Relaxed crystal structures

WSb2O6 (Fmm2), relaxed in r2SCAN+rVV10:
{"group": "Fmm2", "cell": {"a": 5.47, "b": 15.949, "c": 5.687}, "sites": [["W", "4a", 0, 0, 0], ["Sb", "8c", 0, 0.1745, 0.3968], ["O", "8b", 0.25, 0.25, 0.2527], ["O", "8c", 0, 0.1148, 0.0722], ["O", "8d", 0.2488, 0, 0.7986]]}

MoSb2O6 (Fmm2), relaxed in r2SCAN+rVV10:
{"group": "Fmm2", "cell": {"a": 5.519, "b": 15.669, "c": 5.816}, "sites": [["Mo", "4a", 0, 0, 0], ["Sb", "8c", 0, 0.1739, 0.4006], ["O", "8b", 0.25, 0.25, 0.2631], ["O", "8c", 0, 0.1149, 0.0827], ["O", "8d", 0.2469, 0, 0.8116]]}

MoAs2O6 (Fmm2), relaxed in r2SCAN+rVV10:
{"group": "Fmm2", "cell": {"a": 5.308, "b": 15.196, "c": 5.971}, "sites": [["Mo", "4a", 0, 0, 0], ["As", "8c", 0, 0.1823, 0.3376], ["O", "8b", 0.25, 0.25, 0.2297], ["O", "8c", 0, 0.1197, 0.0756], ["O", "8d", 0.2484, 0, 0.3139]]}
